Relaxed crystal structures

SbSeI (Pnma), relaxed in HSE06+D3:
{"group": "Pnma", "cell": {"a": 8.506, "b": 4.065, "c": 10.237}, "sites": [["Sb", "4c", 0.1251, 0.25, 0.1289], ["I", "4c", 0.5146, 0.25, 0.828], ["Se", "4c", 0.3331, 0.25, 0.4494]]}

LiCaSb (Pnma), relaxed in HSE06+D3:
{"group": "Pnma", "cell": {"a": 7.444, "b": 4.551, "c": 8.002}, "sites": [["Ca", "4c", 0.0047, 0.25, 0.7071], ["Li", "4c", 0.1559, 0.25, 0.0758], ["Sb", "4c", 0.2719, 0.25, 0.4048]]}

NaMgSb (Pnma), relaxed in HSE06+D3:
{"group": "Pnma", "cell": {"a": 7.676, "b": 4.568, "c": 8.349}, "sites": [["Na", "4c", 0.0179, 0.25, 0.6723], ["Mg", "4c", 0.145, 0.25, 0.0688], ["Sb", "4c", 0.2752, 0.25, 0.3855]]}

NaCdP (Pnma), relaxed in HSE06+D3:
{"group": "Pnma", "cell": {"a": 7.175, "b": 4.264, "c": 7.692}, "sites": [["Na", "4c", 0.0167, 0.25, 0.6728], ["Cd", "4c", 0.1537, 0.25, 0.0749], ["P", "4c", 0.2767, 0.25, 0.391]]}

LiSrAs (Pnma), relaxed in HSE06+D3:
{"group": "Pnma", "cell": {"a": 7.44, "b": 4.44, "c": 7.788}, "sites": [["Sr", "4c", 0.0038, 0.25, 0.7052], ["Li", "4c", 0.1555, 0.25, 0.0745], ["As", "4c", 0.28, 0.25, 0.4062]]}

NaSrAs (Pnma), relaxed in HSE06+D3:
{"group": "Pnma", "cell": {"a": 7.636, "b": 4.516, "c": 8.805}, "sites": [["Sr", "4c", 0.0339, 0.25, 0.6841], ["Na", "4c", 0.1381, 0.25, 0.0623], ["As", "4c", 0.2513, 0.25, 0.3811]]}

NaZnP (Pnma), relaxed in HSE06+D3:
{"group": "Pnma", "cell": {"a": 6.967, "b": 4.046, "c": 7.091}, "sites": [["Na", "4c", 0.0078, 0.25, 0.674], ["Zn", "4c", 0.1532, 0.25, 0.0767], ["P", "4c", 0.2921, 0.25, 0.3932]]}

LiBeAs (Pnma), relaxed in HSE06+D3:
{"group": "Pnma", "cell": {"a": 6.294, "b": 3.704, "c": 6.604}, "sites": [["Li", "4c", 0.0141, 0.25, 0.6784], ["Be", "4c", 0.1438, 0.25, 0.0705], ["As", "4c", 0.2766, 0.25, 0.3919]]}

LiTlSe (Pnma), relaxed in HSE06+D3:
{"group": "Pnma", "cell": {"a": 8.1, "b": 4.462, "c": 7.109}, "sites": [["Tl", "4c", 0.007, 0.25, 0.6668], ["Li", "4c", 0.147, 0.25, 0.0781], ["Se", "4c", 0.3205, 0.25, 0.3878]]}

NaTlSe (Pnma), relaxed in HSE06+D3:
{"group": "Pnma", "cell": {"a": 9.544, "b": 4.525, "c": 7.334}, "sites": [["Tl", "4c", 0.0763, 0.25, 0.6381], ["Na", "4c", 0.119, 0.25, 0.1045], ["Se", "4c", 0.3167, 0.25, 0.3836]]}

LiTlS (Pnma), relaxed in HSE06+D3:
{"group": "Pnma", "cell": {"a": 7.858, "b": 4.317, "c": 6.914}, "sites": [["Tl", "4c", 0.0144, 0.25, 0.6692], ["Li", "4c", 0.149, 0.25, 0.0809], ["S", "4c", 0.3234, 0.25, 0.3903]]}

LiCaAs (Pnma), relaxed in HSE06+D3:
{"group": "Pnma", "cell": {"a": 7.055, "b": 4.247, "c": 7.577}, "sites": [["Ca", "4c", 0.0082, 0.25, 0.7024], ["Li", "4c", 0.1525, 0.25, 0.0731], ["As", "4c", 0.2721, 0.25, 0.4023]]}
